Relaxed surfaces of BaSb2Te4 (Pnma)

Miller indices refer to the conventional cell with roughly a = 10.3 Å, b = 4.5 Å, c = 21.5 Å. A slab's termination, or an adsorbate's site, needn't be the most stable one. Unless it was free, the lattice is the bulk crystal's, which may come from another functional.

A (101) slab (8 Ba, 16 Sb and 32 Te atoms), relaxed in r2SCAN+rVV10 with the first 32 atoms held:
56
Lattice="4.4477 0 0 0 23.7806 0 0 0 35.1881" pbc="T T F"
Te 1.112 1.756 12.343
Ba 1.112 16.186 12.268
Te 3.336 22.025 13.534
Ba 3.336 7.595 13.608
Te 1.112 10.332 13.943
Sb 3.336 0.987 14.446
Te 3.336 18.052 14.39
Te 3.336 4.204 14.515
Sb 3.336 12.457 14.649
Te 1.112 14.255 15.551
Ba 1.112 20.585 15.886
Te 1.112 0.576 16.415
Sb 1.112 4.365 16.442
Te 1.112 7.191 16.522
Sb 3.336 16.357 16.652
Te 3.336 10.511 17.211
Te 1.112 17.766 17.977
Sb 1.112 11.92 18.536
Sb 3.336 0.131 18.746
Te 3.336 21.085 18.666
Te 3.336 3.92 18.773
Ba 3.336 7.692 19.303
Te 3.336 14.021 19.637
Sb 1.112 15.819 20.539
Te 1.112 0.292 20.673
Sb 1.112 3.509 20.742
Te 1.112 10.225 20.799
Te 3.336 17.944 21.245
Ba 1.112 20.682 21.58
Te 1.112 6.252 21.655
Te 3.336 2.74 22.845
Ba 3.336 12.091 22.92
Te 3.336 5.751 7.795
Sb 1.112 7.155 9.127
Te 3.336 23.581 9.348
Sb 3.336 19.024 9.406
Te 3.336 16.328 9.599
Ba 3.336 3.332 10.312
Te 3.336 9.268 10.428
Sb 1.112 11.131 11.229
Te 1.112 19.629 11.213
Sb 1.112 22.918 11.202
Te 1.112 5.725 11.535
Te 3.336 13.329 11.901
Te 1.112 14.948 23.287
Te 3.336 22.551 23.654
Sb 3.336 5.359 23.986
Te 3.336 8.648 23.975
Sb 3.336 17.145 23.959
Te 1.112 19.009 24.76
Ba 1.112 1.164 24.876
Te 1.112 11.948 25.589
Te 1.112 4.696 25.84
Sb 1.112 9.253 25.782
Sb 3.336 21.122 26.061
Te 1.112 22.526 27.393

A (001) slab (4 Ba, 8 Sb and 16 Te atoms), relaxed in r2SCAN+rVV10:
28
Lattice="4.4477 0 0 0 10.3401 0 0 0 37.6817" pbc="T T F"
Sb 1.112 3.505 8.262
Te 3.336 1.814 9.13
Te 1.112 5.512 10.056
Sb 1.112 10.241 10.736
Te 3.336 8.411 11.097
Ba 3.336 4.026 12.276
Te 1.112 1.232 13.172
Te 1.112 6.38 13.959
Ba 3.336 9.065 14.632
Te 3.336 3.283 15.741
Sb 1.112 5.075 16.477
Te 1.112 0.204 16.999
Te 3.336 6.959 17.882
Sb 3.336 1.779 18.578
Sb 1.112 8.561 19.104
Te 1.112 3.381 19.8
Te 3.336 10.136 20.682
Sb 3.336 5.265 21.205
Te 1.112 7.058 21.941
Ba 1.112 1.275 23.049
Te 3.336 3.96 23.722
Te 3.336 9.108 24.51
Ba 1.112 6.314 25.406
Te 1.112 1.929 26.585
Sb 3.336 0.099 26.946
Te 3.336 4.828 27.626
Te 1.112 8.526 28.552
Sb 3.336 6.835 29.42

A (102) slab (8 Ba, 16 Sb and 32 Te atoms), relaxed in r2SCAN+rVV10:
56
Lattice="4.4477 0 0 0 29.7703 0 0 0 30.3102" pbc="T T F"
Te 3.336 27.139 7.814
Te 3.336 3.956 8.366
Te 1.112 0.973 8.939
Te 3.336 21.034 9.032
Sb 1.112 5.641 9.171
Sb 3.336 23.77 9.182
Te 3.336 8.232 9.478
Sb 1.112 28.03 9.466
Sb 1.112 10.136 9.622
Te 3.336 12.864 9.724
Ba 1.112 15.447 10.155
Te 1.112 24.362 11.011
Te 3.336 17.901 11.163
Ba 3.336 2.058 11.348
Ba 1.112 20.745 11.663
Te 1.112 5.019 11.9
Te 3.336 27.956 12.05
Te 1.112 10.248 12.415
Sb 3.336 12.505 12.577
Ba 3.336 7.455 13.222
Te 1.112 14.426 13.34
Sb 3.336 24.561 13.475
Sb 3.336 16.85 13.824
Te 1.112 1.464 14.006
Sb 1.112 28.398 13.955
Te 3.336 21.825 14.299
Te 1.112 18.582 14.676
Te 3.336 4.46 15.113
Te 1.112 25.31 15.197
Te 3.336 11.188 15.634
Te 1.112 7.945 16.012
Te 3.336 28.306 16.305
Sb 3.336 1.372 16.356
Sb 1.112 12.92 16.486
Sb 1.112 5.209 16.835
Te 3.336 15.345 16.97
Ba 1.112 22.315 17.088
Sb 1.112 17.265 17.733
Te 3.336 19.522 17.895
Te 1.112 1.815 18.26
Te 3.336 24.752 18.411
Ba 3.336 9.025 18.647
Ba 1.112 27.712 18.963
Te 1.112 11.869 19.147
Te 3.336 5.408 19.299
Ba 3.336 14.323 20.155
Te 1.112 16.906 20.586
Sb 3.336 19.634 20.688
Sb 3.336 1.74 20.844
Te 1.112 21.538 20.833
Sb 1.112 6 21.128
Sb 3.336 24.13 21.139
Te 1.112 8.736 21.278
Te 3.336 28.798 21.372
Te 1.112 25.814 21.944
Te 1.112 2.631 22.496

A (100) slab (4 Ba, 8 Sb and 16 Te atoms), relaxed in r2SCAN+rVV10 with the first 16 atoms held:
28
Lattice="4.4477 0 0 0 21.415 0 0 0 27.7332" pbc="T T F"
Sb 1.112 8.3 11.165
Sb 3.336 13.115 11.398
Te 1.112 1.84 11.509
Te 1.112 5.79 12.466
Ba 1.112 17.255 12.546
Sb 3.336 0.233 13.069
Te 3.336 9.714 13.07
Te 1.112 13.808 13.203
Te 3.336 3.1 14.53
Sb 1.112 10.941 14.664
Te 1.112 20.421 14.663
Ba 3.336 6.548 15.187
Te 3.336 16.497 15.268
Te 3.336 12.548 16.224
Sb 1.112 2.407 16.335
Sb 3.336 19.008 16.568
Te 3.336 1.621 8.007
Sb 1.112 0.114 9.29
Te 3.336 7.684 9.311
Ba 3.336 4.289 10.321
Te 3.336 15.629 10.327
Te 3.336 19.681 10.979
Te 1.112 8.974 16.755
Te 1.112 4.921 17.406
Ba 1.112 14.997 17.412
Sb 3.336 10.822 18.443
Te 1.112 18.391 18.422
Te 1.112 12.329 19.727

A (201) slab (12 Ba, 24 Sb and 48 Te atoms), relaxed in r2SCAN+rVV10 with the first 58 atoms held:
84
Lattice="4.4477 0 0 0 44.0605 0 0 0 35.0715" pbc="T T F"
Sb 3.336 19.718 12.232
Sb 1.112 11.429 12.274
Te 3.336 30.187 12.926
Te 3.336 23.416 13.059
Sb 3.336 0.646 13.236
Te 3.336 13.357 13.413
Sb 3.336 36.019 13.615
Ba 3.336 7.282 13.813
Ba 1.112 40.314 13.759
Te 3.336 3.776 13.983
Te 1.112 19.468 14.149
Ba 1.112 15.962 14.319
Ba 3.336 26.99 14.374
Sb 1.112 31.285 14.518
Te 1.112 9.887 14.719
Sb 1.112 22.597 14.897
Te 1.112 43.888 15.074
Te 1.112 37.117 15.207
Sb 1.112 3.526 15.901
Sb 3.336 11.814 15.858
Te 3.336 33.106 16.038
Te 1.112 25.086 16.368
Te 1.112 29.149 16.371
Te 1.112 6.272 16.576
Te 3.336 40.216 16.582
Te 3.336 17.338 16.787
Te 3.336 21.402 16.79
Te 1.112 13.381 17.12
Sb 1.112 34.673 17.3
Sb 3.336 42.961 17.257
Te 3.336 9.37 17.951
Te 3.336 2.599 18.084
Sb 3.336 23.89 18.262
Te 3.336 36.601 18.439
Sb 3.336 15.202 18.64
Ba 1.112 19.497 18.784
Ba 3.336 30.525 18.839
Te 3.336 27.02 19.009
Te 1.112 42.711 19.175
Ba 1.112 39.205 19.345
Ba 3.336 6.173 19.399
Sb 1.112 10.468 19.543
Te 1.112 33.13 19.745
Sb 1.112 1.78 19.922
Te 1.112 23.071 20.099
Te 1.112 16.3 20.232
Sb 1.112 26.769 20.926
Sb 3.336 35.058 20.884
Te 3.336 12.289 21.064
Te 1.112 4.269 21.394
Te 1.112 8.333 21.397
Te 3.336 19.399 21.608
Te 1.112 29.515 21.602
Te 3.336 0.585 21.815
Te 3.336 40.581 21.812
Te 1.112 36.625 22.146
Sb 1.112 13.856 22.326
Sb 3.336 22.144 22.283
Te 3.336 6.83 7.81
Te 3.336 0.86 8.004
Sb 1.112 7.921 9.409
Sb 1.112 43.731 9.582
Ba 3.336 3.933 9.763
Te 3.336 9.737 11.105
Te 1.112 1.828 11.372
Te 1.112 5.977 11.435
Te 3.336 42.313 11.662
Te 3.336 17.003 11.793
Te 3.336 38.201 11.978
Te 3.336 15.834 23.424
Sb 3.336 2.933 23.485
Ba 1.112 42.679 23.498
Ba 3.336 9.88 23.832
Sb 3.336 38.595 23.781
Ba 1.112 18.458 24.037
Te 3.336 6.166 24.129
Te 1.112 21.994 24.222
Te 1.112 12.554 24.85
Te 1.112 1.883 25.152
Te 1.112 39.678 25.378
Sb 1.112 6.381 26.02
Sb 3.336 14.752 26.015
Te 1.112 9.056 26.374
Te 1.112 16.499 26.936

A (111) slab (12 Ba, 24 Sb and 48 Te atoms), relaxed in r2SCAN+rVV10 with the first 32 atoms held:
84
Lattice="11.2561 0 0 1.7574 21.8013 0 0 0 28.086" pbc="T T F"
Ba 12.291 18.001 11.769
Te 3.84 12.318 11.913
Te 10.931 10.249 12.159
Ba 2.48 4.566 12.303
Te 4.424 1.3 12.532
Sb 7.718 19.637 12.543
Te 6.737 9.301 12.607
Te 8.913 17.074 12.578
Te 3.083 7.904 13.205
Te 0.23 2.016 13.296
Ba 5.785 15.271 13.328
Sb 1.211 13.465 13.445
Te 10.608 5.966 13.665
Te 5.181 18.707 13.719
Sb 3.839 21.631 13.69
Sb 8.588 11.189 13.777
Sb 4.426 10.612 14.309
Sb 9.175 0.17 14.396
Te 7.833 3.094 14.367
Te 2.406 15.835 14.421
Sb 11.803 8.336 14.64
Ba 7.229 6.53 14.758
Te 12.783 19.786 14.79
Te 9.93 13.897 14.881
Sb 5.296 2.165 15.543
Te 4.101 4.727 15.508
Te 6.276 12.5 15.479
Te 8.589 20.501 15.554
Ba 10.534 17.235 15.783
Te 2.082 11.553 15.927
Te 9.174 9.483 16.173
Ba 0.722 3.801 16.317
Te 5.869 13.285 8.115
Ba 4.318 5.392 8.509
Te 8.423 9.949 8.536
Te 6.019 2.29 8.576
Te 10.852 17.743 8.573
Te 4.56 8.854 8.773
Sb 9.608 20.186 8.81
Te 1.922 2.873 9.234
Ba 7.898 16.068 9.441
Te 1.268 6.626 9.614
Sb 3.55 14.105 9.61
Sb 3.872 0.861 9.707
Te 7.007 19.47 9.675
Sb 10.14 11.798 9.916
Sb 6.171 11.058 9.995
Te 9.482 3.917 10.15
Te 4.438 16.587 10.394
Sb 11.009 1.295 10.564
Sb 2.395 8.994 10.581
Ba 9.217 7.334 10.764
Te 11.671 14.635 11.031
Te 3.249 20.659 11.079
Sb 7.097 2.988 11.313
Te 10.364 21.201 11.372
Te 5.946 5.579 11.466
Te 8.061 13.014 11.45
Te 4.952 8.787 16.636
Te 7.067 16.222 16.62
Te 2.65 0.6 16.714
Sb 5.916 18.813 16.773
Te 9.765 1.142 17.007
Te 1.342 7.167 17.055
Ba 3.797 14.467 17.322
Sb 10.619 12.807 17.505
Sb 2.005 20.507 17.522
Te 8.576 5.214 17.692
Te 3.532 17.885 17.936
Sb 6.842 10.743 18.091
Sb 2.873 10.003 18.17
Te 6.006 2.331 18.411
Sb 9.142 20.94 18.379
Sb 9.464 7.696 18.476
Te 11.746 15.175 18.472
Ba 5.116 5.733 18.645
Te 11.092 18.929 18.852
Sb 3.405 1.616 19.276
Te 8.453 12.947 19.313
Te 2.162 4.059 19.513
Te 4.591 11.852 19.55
Te 6.994 19.512 19.51
Ba 8.696 16.409 19.576
Te 7.144 8.516 19.971
